Relaxed structures from a DFT study of interstitial H in amorphous In-Ga oxide (In:Ga = 1:2)

They can include metastable forms and reference structures, such as a clean host or a free molecule. Learned potentials proposed many of the starting structures, and made any amorphous part.

A periodic cell (Ga48HIn24O108, charge +1), relaxed in HSE06:
181
Lattice="13.1035 0 0 0 13.1035 0 0 0 13.1035" pbc="T T T"
O 3.119 10.021 0.006
O 3.09 12.889 0.035
O 5.449 1.179 0.085
Ga 4.235 6.13 0.083
In 9.31 10.387 0.172
O 0.669 8.322 0.453
O 0.596 11.241 0.838
O 8.59 8.615 0.98
O 5.93 9.482 1.012
O 10.845 0.727 1.134
Ga 3.327 1.302 1.067
O 6.093 3.512 1.143
O 6.656 6.565 1.098
O 3.578 7.762 1.131
O 8.629 2.768 1.255
O 9.765 5.95 1.273
In 7.937 4.798 1.368
In 6.916 1.573 1.548
Ga 11.736 5.324 1.47
Ga 4.16 9.518 1.499
O 11.083 10.015 1.512
Ga 0.415 3.09 1.612
H 5.869 6.17 1.57
O 11.597 3.417 1.706
O 9.085 11.746 1.685
O 4.482 5.496 1.874
Ga 7.003 8.274 1.875
O 1.703 1.871 2.046
Ga 10.219 2.275 2.022
In 10.248 8.011 2.103
O 0.44 4.804 2.284
O 12.041 6.977 2.296
Ga 0.57 7.876 2.284
In 11.039 12.006 2.365
O 4.168 0.972 2.623
O 6.848 12.914 2.58
Ga 5.361 3.866 2.838
In 1.288 11.142 2.823
Ga 3.654 6.809 2.943
O 3.236 10.199 2.897
O 1.834 6.867 3.172
O 0.264 9.382 3.293
Ga 8.145 11.856 3.251
O 6.973 4.903 3.43
O 4.897 8.198 3.397
O 12.706 12.438 3.381
O 7.684 7.783 3.456
Ga 2.788 1.609 3.723
O 6.502 2.383 3.68
O 3.768 3.365 3.669
O 9.677 2.274 3.787
O 2.107 12.706 3.922
Ga 0.638 5.513 4.013
In 5.604 0.429 4.12
O 10.158 8.669 4.115
O 9.757 12.319 4.191
O 7.581 10.427 4.259
Ga 4.281 9.626 4.474
O 4.367 5.977 4.562
In 6.301 6.675 4.57
O 4.933 11.433 4.743
O 1.317 1.834 4.842
In 8.067 3.471 4.758
Ga 0.4 0.135 4.858
O 12.471 4.124 4.904
Ga 8.45 8.828 4.878
In 12.071 8.949 4.87
O 12.885 6.89 4.969
Ga 3.65 4.41 5.179
O 9.738 5.127 5.238
In 10.181 1.036 5.348
O 1.837 4.714 5.287
O 3.982 0.971 5.351
O 7.112 12.852 5.47
O 2.845 9.856 5.669
O 11.634 10.873 5.691
In 3.061 12.043 5.672
Ga 0.745 3.27 5.766
Ga 6.484 11.03 5.766
Ga 9.907 11.322 5.84
O 12.145 0.958 5.949
O 5.685 9.199 5.856
O 7.719 7.422 5.98
Ga 11.338 4.831 6.143
O 1.011 12.215 6.299
O 8.7 2.161 6.397
O 7.29 4.768 6.418
O 4.596 3.68 6.531
Ga 8.722 5.96 6.507
O 8.889 9.938 6.461
Ga 0.358 7.139 6.719
Ga 4.541 1.871 6.849
O 12.801 8.826 6.828
O 9.498 12.752 6.905
Ga 7.709 0.508 7.086
O 2.136 7.453 7.189
O 5.116 6.519 7.311
O 12.554 5.704 7.393
Ga 5.807 8.302 7.447
Ga 2.662 9.256 7.366
In 12.902 10.893 7.367
O 0.48 2.859 7.536
O 10.701 3.865 7.593
O 6.713 11.242 7.644
O 3.651 11.992 7.628
O 6.037 1.207 7.664
Ga 12.712 1.256 7.726
Ga 6.179 5.011 7.866
Ga 3.368 6.324 7.938
O 9.681 6.272 8.009
O 3.214 1.654 8.149
O 2.503 4.745 8.146
Ga 9.572 2.497 8.174
Ga 8.3 10.177 8.259
O 4.223 8.976 8.364
O 11.088 1.392 8.542
O 1.482 10.137 8.492
O 7.175 8.71 8.58
Ga 2.629 0 8.73
O 0.707 0.105 8.786
O 8.373 1.165 8.818
In 0.484 4.548 8.829
O 5.597 3.768 9.031
In 5.108 11.321 9.033
O 11.68 11.315 9.031
Ga 10.438 4.943 9.188
O 7.087 5.978 9.248
O 9.759 9.132 9.185
In 3.593 3.329 9.3
In 8.66 7.413 9.44
O 8.733 11.498 9.509
In 10.265 12.909 9.506
In 6.509 1.886 9.649
O 9.138 3.671 9.659
O 3.649 6.618 9.749
O 11.986 4.142 10.095
O 0.624 6.35 10.096
Ga 11.01 9.997 10.15
O 3.492 12.236 10.132
Ga 1.133 9.811 10.231
Ga 4.143 8.39 10.29
O 6.205 12.829 10.393
O 2.088 4.032 10.635
O 10.264 6.296 10.598
O 5.235 9.868 10.578
Ga 0.405 0.021 10.664
O 4.599 2.132 10.774
Ga 2.26 5.92 10.772
O 12.604 9.047 10.754
O 1.757 1.171 11.003
O 2.389 8.689 10.96
Ga 7.817 12.17 10.971
O 11.804 0.345 11.137
In 6.533 5.88 11.197
O 0.995 11.39 11.245
In 12.177 6.944 11.328
O 9.159 0.231 11.458
O 7.092 2.722 11.503
Ga 8.766 3.411 11.466
O 7.939 7.591 11.518
In 4.455 0.202 11.583
O 5.1 7.48 11.821
Ga 1.92 2.701 11.932
Ga 11.97 3.723 11.896
O 10.798 10.711 11.853
O 10.399 2.744 12.118
O 5.027 4.825 12.083
In 6.471 9.118 12.058
O 7.649 10.798 12.142
O 8.32 5.069 12.289
Ga 10.592 0.872 12.409
Ga 9.435 6.707 12.426
Ga 5.29 2.98 12.45
O 2.511 6.351 12.496
O 12.037 5.352 12.734
O 10.857 7.916 12.689
O 0.31 2.949 12.809
Ga 2.366 8.255 12.829
Ga 2.027 11.473 12.82
In 12.36 9.813 12.983
O 3.34 2.796 13.082

A periodic cell (Ga48HIn24O108, charge +1), relaxed in r2SCAN:
181
Lattice="13.1035 0 0 0 13.1035 0 0 0 13.1035" pbc="T T T"
O 3.148 9.989 0.029
O 3.081 12.863 0.048
O 5.371 1.206 0.112
In 9.313 10.325 0.173
Ga 4.534 6.14 0.297
O 0.731 8.261 0.469
O 8.614 8.457 0.842
O 0.579 11.182 0.835
O 6.457 6.535 0.855
Ga 3.406 1.305 1.027
O 5.978 9.497 1.034
O 6.055 3.539 1.121
O 10.81 0.743 1.164
O 8.606 2.846 1.235
O 3.676 7.752 1.236
In 7.835 4.901 1.29
O 9.76 5.954 1.278
In 6.916 1.628 1.516
Ga 11.707 5.315 1.455
Ga 4.21 9.538 1.514
O 11.056 9.949 1.532
Ga 0.383 3.06 1.601
O 11.58 3.418 1.721
Ga 6.971 8.099 1.718
O 9.06 11.708 1.675
O 1.7 1.853 2.018
Ga 10.17 2.308 2.027
O 4.247 5.319 1.998
In 10.189 7.954 2.181
O 0.478 4.769 2.291
O 12.032 6.938 2.332
Ga 0.566 7.832 2.287
In 11.014 11.978 2.352
O 4.116 0.943 2.643
O 6.856 12.986 2.572
Ga 5.392 3.98 2.828
In 1.274 11.07 2.813
O 3.257 10.168 2.922
H 3.063 3.864 2.994
Ga 3.625 6.785 3.003
Ga 8.123 11.878 3.236
O 1.801 6.859 3.256
O 7.718 7.77 3.341
O 0.243 9.334 3.307
O 6.998 4.96 3.397
O 12.688 12.385 3.376
O 4.898 8.13 3.536
O 3.626 3.37 3.62
Ga 2.633 1.379 3.685
O 6.382 2.476 3.691
O 9.598 2.268 3.783
O 2.063 12.634 3.922
Ga 0.57 5.494 4.028
In 5.58 0.469 4.115
O 10.14 8.685 4.151
O 7.529 10.439 4.214
O 9.744 12.314 4.189
In 6.289 6.685 4.534
Ga 4.293 9.625 4.507
O 4.362 5.882 4.601
O 4.923 11.459 4.73
O 1.204 1.766 4.805
In 8.037 3.495 4.766
Ga 8.402 8.861 4.82
Ga 0.291 0.061 4.898
O 12.424 4.108 4.899
In 12.065 8.932 4.907
O 12.811 6.846 5.033
O 9.744 5.17 5.192
O 3.906 0.959 5.33
Ga 3.599 4.398 5.303
O 1.793 4.648 5.272
In 10.099 1.042 5.372
O 7.121 12.894 5.427
O 2.829 9.841 5.678
O 11.658 10.883 5.704
Ga 6.493 11.072 5.745
In 3.045 12.016 5.681
Ga 0.681 3.212 5.753
Ga 9.923 11.321 5.833
O 7.684 7.476 5.938
O 5.689 9.295 5.916
O 12.077 0.918 5.988
Ga 11.325 4.872 6.148
O 1.005 12.205 6.324
O 8.641 2.172 6.419
O 7.282 4.829 6.376
Ga 8.725 6.02 6.446
O 8.855 9.963 6.424
O 4.652 3.57 6.469
Ga 0.346 7.126 6.771
Ga 4.51 1.783 6.86
O 12.804 8.821 6.872
O 9.481 12.723 6.936
Ga 7.646 0.361 7.166
O 2.136 7.44 7.196
O 5.136 6.531 7.291
Ga 2.661 9.243 7.38
In 12.902 10.894 7.418
O 0.473 2.842 7.538
O 12.556 5.686 7.453
Ga 5.833 8.308 7.452
O 10.679 3.866 7.568
O 6.808 11.423 7.626
O 3.671 12.029 7.621
O 5.984 1.127 7.714
Ga 12.675 1.258 7.758
Ga 6.236 5.057 7.876
O 9.704 6.303 7.939
Ga 3.392 6.343 7.963
O 3.168 1.661 8.149
O 2.565 4.722 8.054
Ga 9.527 2.505 8.157
Ga 8.344 10.226 8.247
O 4.23 8.954 8.361
O 1.511 10.152 8.513
O 11.06 1.427 8.577
O 7.19 8.786 8.572
Ga 2.599 0.002 8.735
O 0.679 0.092 8.799
O 8.36 1.142 8.835
In 0.559 4.539 8.858
O 5.646 3.781 9.002
In 5.147 11.402 9.016
O 9.825 9.17 9.097
O 11.694 11.352 9.072
Ga 10.453 4.954 9.153
O 7.118 6.039 9.223
In 3.635 3.345 9.277
In 8.713 7.454 9.395
In 10.261 12.928 9.543
O 9.121 3.693 9.641
O 8.738 11.49 9.567
In 6.531 1.906 9.667
O 3.702 6.599 9.76
O 12.007 4.149 10.082
O 0.738 6.334 10.136
O 3.473 12.236 10.12
Ga 11.031 10 10.157
Ga 4.17 8.428 10.279
Ga 1.166 9.79 10.254
O 6.207 12.866 10.419
O 10.297 6.319 10.534
O 5.229 9.969 10.546
O 2.113 4.029 10.617
Ga 0.409 0.006 10.691
O 12.623 9.032 10.734
O 4.606 2.157 10.768
Ga 2.372 5.911 10.874
O 1.782 1.158 10.998
O 2.419 8.67 10.984
Ga 7.816 12.206 11.009
O 11.814 0.364 11.173
In 6.546 5.979 11.191
In 12.212 6.901 11.28
O 1.009 11.378 11.254
O 7.99 7.689 11.436
O 9.156 0.27 11.479
O 7.107 2.717 11.549
Ga 8.767 3.456 11.464
In 4.417 0.211 11.569
O 5.147 7.589 11.742
Ga 1.916 2.699 11.924
Ga 11.971 3.718 11.878
O 10.806 10.7 11.863
In 6.475 9.195 12.021
O 10.393 2.766 12.12
O 5.056 4.866 12.063
O 8.347 5.141 12.24
O 7.637 10.866 12.211
Ga 10.59 0.897 12.436
Ga 5.274 3.032 12.429
Ga 9.411 6.826 12.447
O 2.723 6.334 12.577
O 12.069 5.337 12.734
O 10.933 7.909 12.652
O 0.295 2.911 12.797
Ga 2.03 11.431 12.835
Ga 2.459 8.184 12.872
In 12.353 9.715 12.991
O 3.326 2.832 13.082

A periodic cell (Ga48HIn24O108, charge +1), relaxed in HSE06:
181
Lattice="13.1035 0 0 0 13.1035 0 0 0 13.1035" pbc="T T T"
O 3.161 9.993 0.029
O 3.096 12.873 0.038
O 5.385 1.224 0.129
In 9.313 10.339 0.17
Ga 4.533 6.144 0.299
O 0.742 8.279 0.479
O 6.472 6.537 0.845
O 8.64 8.476 0.842
O 0.605 11.175 0.829
Ga 3.412 1.306 1.034
O 5.977 9.492 1.008
O 6.07 3.553 1.129
O 10.785 0.74 1.162
O 3.682 7.755 1.227
O 8.603 2.851 1.254
In 7.846 4.907 1.293
O 9.757 5.965 1.283
In 6.915 1.648 1.541
Ga 11.701 5.316 1.453
Ga 4.215 9.534 1.516
O 11.065 9.97 1.523
Ga 0.382 3.066 1.599
O 11.578 3.416 1.72
Ga 6.991 8.109 1.681
O 9.055 11.687 1.69
O 1.697 1.861 2.024
Ga 10.168 2.311 2.033
O 4.261 5.332 1.997
In 10.212 7.97 2.158
O 0.457 4.769 2.295
O 12.032 6.945 2.312
Ga 0.568 7.828 2.289
In 11.001 11.985 2.356
O 6.864 13.01 2.591
O 4.099 0.924 2.654
Ga 5.412 4.001 2.832
In 1.268 11.061 2.808
O 3.257 10.178 2.913
H 3.096 3.856 2.965
Ga 3.625 6.788 2.998
O 1.805 6.846 3.239
Ga 8.115 11.883 3.242
O 7.687 7.811 3.325
O 0.248 9.328 3.312
O 7.013 4.971 3.404
O 12.677 12.372 3.373
O 4.87 8.14 3.532
O 3.656 3.374 3.596
Ga 2.614 1.346 3.685
O 6.39 2.484 3.695
O 9.605 2.277 3.792
O 2.045 12.61 3.937
Ga 0.578 5.486 4.027
In 5.57 0.472 4.12
O 10.14 8.675 4.13
O 7.542 10.459 4.246
O 9.738 12.324 4.186
In 6.289 6.719 4.499
Ga 4.279 9.631 4.509
O 4.387 5.882 4.588
O 4.908 11.454 4.749
O 1.202 1.745 4.815
In 8.039 3.502 4.775
Ga 8.407 8.863 4.814
Ga 0.278 0.041 4.902
O 12.44 4.104 4.913
In 12.055 8.931 4.893
O 12.827 6.848 5.012
O 1.81 4.628 5.25
O 9.749 5.144 5.213
O 3.901 0.942 5.336
Ga 3.616 4.394 5.271
In 10.104 1.044 5.365
O 7.086 12.899 5.444
O 2.828 9.843 5.689
O 11.633 10.867 5.706
In 3.03 12.011 5.698
Ga 0.697 3.203 5.751
Ga 6.474 11.069 5.758
Ga 9.904 11.324 5.831
O 7.704 7.449 5.894
O 5.685 9.27 5.901
O 12.07 0.914 5.987
Ga 11.329 4.845 6.157
O 0.982 12.182 6.325
O 8.647 2.168 6.415
O 4.632 3.555 6.448
O 7.304 4.803 6.419
O 8.867 9.951 6.431
Ga 8.726 6.008 6.45
Ga 0.341 7.12 6.749
O 12.793 8.81 6.845
Ga 4.504 1.783 6.861
O 9.461 12.738 6.908
Ga 7.655 0.426 7.137
O 2.126 7.426 7.188
O 5.136 6.521 7.319
O 12.558 5.683 7.441
Ga 2.641 9.228 7.38
In 12.884 10.867 7.406
O 0.462 2.846 7.533
Ga 5.805 8.312 7.454
O 10.682 3.857 7.582
O 6.771 11.367 7.631
O 3.643 12.031 7.638
O 5.977 1.121 7.717
Ga 12.673 1.259 7.755
Ga 6.25 5.066 7.904
Ga 3.387 6.343 7.973
O 9.691 6.293 7.952
O 2.553 4.728 8.081
O 3.174 1.672 8.16
Ga 9.535 2.5 8.172
Ga 8.324 10.209 8.243
O 4.203 8.925 8.354
O 7.195 8.746 8.547
O 1.481 10.121 8.508
O 11.055 1.401 8.573
Ga 2.597 0.023 8.751
O 0.682 0.112 8.807
O 8.347 1.164 8.828
In 0.552 4.546 8.854
O 5.629 3.762 8.975
In 5.144 11.44 9.018
O 9.797 9.166 9.132
O 11.688 11.33 9.063
Ga 10.451 4.955 9.159
In 3.631 3.348 9.282
O 7.124 6.014 9.269
In 8.705 7.442 9.403
O 8.731 11.505 9.533
In 10.274 12.91 9.549
In 6.525 1.915 9.662
O 9.138 3.691 9.651
O 3.68 6.607 9.766
O 12.012 4.152 10.081
O 3.498 12.28 10.127
O 0.725 6.32 10.157
Ga 11.032 9.985 10.161
Ga 4.162 8.43 10.272
Ga 1.161 9.793 10.258
O 6.213 12.877 10.43
O 10.302 6.322 10.539
O 5.234 9.968 10.506
O 2.125 4.03 10.627
Ga 0.413 0.011 10.695
O 12.625 9.032 10.743
O 4.615 2.17 10.778
Ga 2.366 5.908 10.878
O 1.769 1.17 11.008
O 2.422 8.687 10.988
Ga 7.824 12.205 10.988
O 11.817 0.348 11.179
In 6.56 6.001 11.231
O 1.032 11.387 11.247
In 12.207 6.898 11.286
O 7.995 7.693 11.447
O 9.175 0.25 11.463
O 7.111 2.725 11.537
Ga 8.768 3.463 11.463
In 4.439 0.236 11.581
O 5.158 7.606 11.724
Ga 1.921 2.705 11.931
Ga 11.971 3.72 11.876
O 10.809 10.678 11.868
In 6.465 9.216 11.994
O 10.394 2.763 12.116
O 5.073 4.876 12.077
O 8.36 5.142 12.25
O 7.654 10.857 12.181
Ga 10.591 0.899 12.43
Ga 5.287 3.041 12.435
Ga 9.422 6.827 12.444
O 2.733 6.348 12.571
O 12.056 5.334 12.733
O 10.948 7.901 12.658
O 0.3 2.929 12.798
Ga 2.051 11.434 12.83
Ga 2.464 8.194 12.871
In 12.358 9.717 12.999
O 3.331 2.824 13.087

A periodic cell (Ga48HIn24O108, charge -1), relaxed in r2SCAN:
181
Lattice="13.1035 0 0 0 13.1035 0 0 0 13.1035" pbc="T T T"
O 5.485 1.139 0.036
Ga 1.78 11.568 0.034
O 2.944 10.068 0.125
In 9.232 10.315 0.233
Ga 4.538 6.143 0.266
O 0.68 8.257 0.503
O 8.495 8.401 0.781
O 0.038 11.242 0.828
O 6.434 6.537 0.869
O 5.914 9.518 1.012
O 10.92 0.786 1.11
Ga 3.201 1.303 1.075
O 6.019 3.479 1.12
O 8.605 2.824 1.242
O 3.669 7.794 1.22
In 7.761 4.855 1.284
O 9.693 5.956 1.325
In 6.923 1.567 1.514
Ga 11.692 5.358 1.454
Ga 4.136 9.601 1.498
Ga 0.405 3.127 1.621
O 10.892 9.767 1.586
O 9.227 11.819 1.634
H 2.289 11.981 1.626
O 11.583 3.458 1.714
Ga 6.821 8.102 1.793
Ga 10.201 2.3 1.992
O 4.252 5.336 1.964
O 1.657 1.884 2.102
In 11.284 11.922 2.12
O 0.448 4.845 2.282
O 11.963 6.984 2.336
Ga 0.518 7.857 2.323
In 10.021 7.886 2.336
O 6.917 12.881 2.536
O 4.142 0.935 2.576
Ga 5.247 3.877 2.795
In 1.324 11.133 2.868
Ga 3.646 6.785 2.967
O 3.303 10.055 3.038
Ga 8.271 11.872 3.206
O 1.813 6.908 3.252
O 7.838 7.736 3.287
O 0.252 9.391 3.321
O 6.928 4.875 3.372
O 5.081 8.088 3.436
O 12.723 12.383 3.462
O 6.48 2.351 3.634
Ga 2.803 1.558 3.778
O 9.665 2.227 3.76
O 3.75 3.291 3.759
Ga 0.64 5.508 4.031
O 2.138 12.731 4.013
In 5.635 0.381 4.069
O 7.585 10.412 4.131
O 9.82 12.276 4.21
O 10.155 8.615 4.301
In 6.319 6.597 4.491
Ga 4.396 9.565 4.519
O 4.326 5.977 4.62
In 8.055 3.411 4.694
O 5.003 11.422 4.741
Ga 8.389 8.847 4.846
Ga 0.424 0.109 4.921
O 1.335 1.822 4.916
O 12.482 4.104 4.897
In 12.104 8.959 4.942
O 12.826 6.845 5.032
O 9.752 5.103 5.121
Ga 3.644 4.4 5.226
O 4.048 0.946 5.344
In 10.185 0.995 5.34
O 1.83 4.724 5.331
O 7.19 12.855 5.435
O 2.939 9.802 5.727
Ga 6.592 11.044 5.749
In 3.118 11.986 5.682
Ga 0.747 3.269 5.807
O 11.631 10.831 5.82
O 7.681 7.417 5.893
O 5.775 9.247 5.89
Ga 9.914 11.308 5.851
O 12.151 0.922 5.991
Ga 11.341 4.871 6.1
O 7.276 4.767 6.301
O 1.048 12.119 6.301
O 8.697 2.128 6.388
Ga 8.719 5.953 6.37
O 8.729 10.021 6.416
O 4.674 3.685 6.545
Ga 4.58 1.858 6.836
Ga 0.368 7.104 6.774
O 12.913 8.828 6.88
O 9.523 12.716 6.97
Ga 7.701 0.409 7.134
O 2.15 7.425 7.221
O 5.13 6.515 7.287
Ga 2.642 9.236 7.421
O 10.721 3.827 7.511
O 12.566 5.665 7.453
Ga 5.822 8.282 7.454
In 12.939 10.913 7.476
O 0.498 2.847 7.576
O 3.679 12.037 7.629
O 6.056 1.201 7.684
O 6.776 11.39 7.656
Ga 12.701 1.264 7.765
Ga 6.18 4.971 7.781
O 9.731 6.279 7.81
Ga 3.396 6.31 7.958
O 3.212 1.679 8.098
Ga 9.562 2.484 8.139
O 2.56 4.705 8.089
Ga 8.3 10.211 8.278
O 4.247 8.968 8.374
O 11.083 1.414 8.576
O 7.186 8.737 8.572
O 1.528 10.145 8.596
O 0.672 0.011 8.741
Ga 2.609 0.042 8.716
O 8.391 1.138 8.835
In 0.581 4.529 8.894
O 5.644 3.792 9.047
In 5.124 11.384 9.027
Ga 10.514 4.932 9.061
O 7.14 5.978 9.123
O 9.812 9.151 9.054
O 11.679 11.328 9.106
In 3.627 3.322 9.302
In 8.748 7.387 9.33
In 10.252 12.909 9.521
O 9.164 3.696 9.595
O 8.731 11.461 9.597
In 6.546 1.898 9.675
O 3.692 6.616 9.754
O 12.037 4.098 10.085
O 0.728 6.342 10.136
O 3.474 12.282 10.105
Ga 10.988 9.975 10.168
O 10.349 6.286 10.338
Ga 4.16 8.43 10.293
Ga 1.172 9.863 10.364
O 6.22 12.858 10.398
O 5.207 9.972 10.59
Ga 0.421 0.012 10.664
O 1.644 1.361 10.715
O 2.153 4.075 10.654
O 4.61 2.129 10.769
O 12.613 9.047 10.77
Ga 2.365 5.946 10.883
O 2.42 8.68 11.024
Ga 7.814 12.198 11.031
O 11.812 0.351 11.14
In 6.519 5.915 11.076
In 12.146 6.864 11.219
O 1.016 11.447 11.348
Ga 8.799 3.51 11.423
O 7.956 7.665 11.354
O 9.152 0.272 11.473
O 7.136 2.775 11.507
In 4.439 0.178 11.592
O 5.157 7.548 11.721
Ga 1.935 2.689 11.9
Ga 11.998 3.713 11.89
O 10.681 10.636 11.868
In 6.488 9.15 12.022
O 10.399 2.782 12.105
O 5.069 4.839 12.059
O 8.337 5.176 12.237
O 7.576 10.88 12.25
Ga 10.603 0.906 12.4
Ga 5.271 2.986 12.439
O 10.843 7.853 12.542
O 2.718 6.359 12.585
Ga 9.227 6.94 12.615
O 12.064 5.342 12.731
O 0.33 2.919 12.817
O 2.806 0.018 12.905
Ga 2.405 8.209 12.906
In 12.189 9.577 13.002
O 3.334 2.799 13.081

A periodic cell (Ga48HIn24O108, charge -1), relaxed in HSE06:
181
Lattice="13.1035 0 0 0 13.1035 0 0 0 13.1035" pbc="T T T"
O 5.537 1.155 0.028
Ga 1.778 11.556 0.03
O 2.937 10.062 0.145
In 9.237 10.326 0.23
Ga 4.532 6.142 0.273
O 0.684 8.264 0.51
O 8.525 8.412 0.775
O 0.019 11.24 0.794
O 6.448 6.531 0.857
O 5.914 9.504 0.988
O 10.899 0.783 1.093
Ga 3.181 1.293 1.095
O 6.031 3.489 1.132
O 3.672 7.788 1.212
O 8.603 2.827 1.257
In 7.771 4.854 1.289
O 9.687 5.968 1.333
Ga 11.693 5.355 1.449
In 6.923 1.582 1.537
Ga 4.142 9.585 1.505
Ga 0.401 3.129 1.614
O 10.902 9.761 1.569
H 2.241 12.004 1.636
O 11.583 3.453 1.71
Ga 6.856 8.105 1.739
O 9.251 11.791 1.659
Ga 10.201 2.3 1.993
O 4.263 5.346 1.969
O 1.648 1.886 2.106
In 11.319 11.92 2.072
O 0.433 4.84 2.282
O 11.962 6.983 2.321
Ga 0.514 7.856 2.324
In 10.036 7.894 2.326
O 4.133 0.915 2.586
O 6.941 12.905 2.561
Ga 5.257 3.892 2.8
In 1.334 11.126 2.881
Ga 3.643 6.785 2.973
O 3.312 10.073 3.032
O 1.812 6.898 3.235
Ga 8.284 11.878 3.219
O 7.814 7.771 3.264
O 0.259 9.39 3.323
O 6.938 4.884 3.377
O 5.034 8.096 3.45
O 12.718 12.363 3.456
O 6.486 2.356 3.646
O 3.762 3.283 3.747
Ga 2.809 1.549 3.792
O 9.672 2.24 3.763
Ga 0.642 5.504 4.026
O 2.13 12.715 4.037
In 5.634 0.38 4.078
O 7.593 10.434 4.16
O 9.803 12.298 4.239
O 10.151 8.609 4.283
In 6.316 6.631 4.448
Ga 4.38 9.574 4.527
O 4.35 5.958 4.609
In 8.056 3.42 4.697
Ga 8.39 8.856 4.844
O 4.989 11.425 4.765
Ga 0.415 0.097 4.919
O 1.333 1.81 4.913
O 12.491 4.107 4.9
In 12.091 8.967 4.926
O 12.837 6.852 5.008
O 9.753 5.088 5.132
Ga 3.652 4.391 5.211
In 10.193 1.004 5.331
O 1.837 4.709 5.309
O 4.049 0.941 5.351
O 7.158 12.858 5.468
O 2.933 9.813 5.739
In 3.105 11.989 5.707
Ga 0.753 3.263 5.796
O 7.691 7.398 5.844
O 11.602 10.814 5.828
Ga 6.572 11.043 5.767
O 5.767 9.228 5.879
Ga 9.894 11.322 5.867
O 12.149 0.929 5.984
Ga 11.341 4.855 6.098
O 7.293 4.745 6.339
O 1.022 12.113 6.309
O 8.711 2.137 6.38
Ga 8.714 5.948 6.364
O 8.736 10.014 6.428
O 4.647 3.67 6.537
Ga 0.367 7.103 6.745
Ga 4.576 1.858 6.844
O 12.914 8.825 6.846
O 9.512 12.74 6.968
Ga 7.719 0.485 7.108
O 2.143 7.415 7.211
O 5.132 6.51 7.317
O 12.565 5.673 7.435
Ga 2.623 9.224 7.42
O 10.73 3.827 7.515
Ga 5.795 8.292 7.457
In 12.923 10.891 7.462
O 0.491 2.854 7.565
O 6.053 1.196 7.69
O 6.724 11.307 7.668
O 3.65 12.043 7.651
Ga 12.703 1.267 7.758
Ga 6.204 4.989 7.812
O 9.711 6.275 7.812
Ga 3.393 6.315 7.966
O 3.22 1.687 8.118
O 2.552 4.715 8.111
Ga 9.579 2.49 8.151
Ga 8.274 10.189 8.28
O 4.219 8.939 8.37
O 11.084 1.399 8.57
O 7.189 8.691 8.553
O 1.5 10.121 8.591
Ga 2.607 0.062 8.743
O 0.679 0.041 8.754
O 8.385 1.17 8.828
In 0.575 4.542 8.876
O 5.635 3.772 9.018
In 5.117 11.417 9.037
Ga 10.518 4.942 9.051
O 9.784 9.145 9.085
O 11.668 11.313 9.089
O 7.147 5.953 9.178
In 3.633 3.332 9.301
In 8.743 7.373 9.339
In 10.25 12.898 9.502
O 9.188 3.704 9.596
O 8.716 11.473 9.566
In 6.542 1.904 9.674
O 3.671 6.621 9.761
O 12.05 4.104 10.078
O 3.498 12.316 10.118
O 0.722 6.327 10.152
Ga 10.986 9.967 10.164
O 10.363 6.293 10.322
Ga 4.149 8.427 10.29
Ga 1.165 9.859 10.363
O 6.222 12.868 10.409
O 5.21 9.966 10.556
Ga 0.419 0.012 10.668
O 2.168 4.066 10.659
O 1.658 1.336 10.761
O 4.621 2.146 10.776
O 12.61 9.045 10.77
Ga 2.361 5.934 10.886
O 2.421 8.696 11.033
Ga 7.818 12.197 11.014
O 11.81 0.342 11.133
In 6.534 5.937 11.123
In 12.143 6.853 11.215
O 1.03 11.449 11.337
Ga 8.806 3.526 11.412
O 7.958 7.669 11.368
O 9.166 0.256 11.45
O 7.145 2.799 11.484
In 4.447 0.211 11.608
O 5.165 7.562 11.708
Ga 1.945 2.692 11.907
Ga 12.002 3.715 11.88
O 10.676 10.612 11.866
In 6.481 9.167 11.99
O 10.403 2.785 12.091
O 5.085 4.845 12.076
O 8.355 5.182 12.247
O 7.592 10.871 12.229
Ga 10.601 0.913 12.38
Ga 5.292 2.99 12.444
O 10.857 7.836 12.537
O 2.724 6.365 12.579
Ga 9.236 6.944 12.623
O 12.053 5.337 12.727
O 0.338 2.937 12.813
Ga 2.404 8.21 12.908
O 2.853 13.083 12.941
In 12.185 9.559 12.995
O 3.345 2.768 13.085
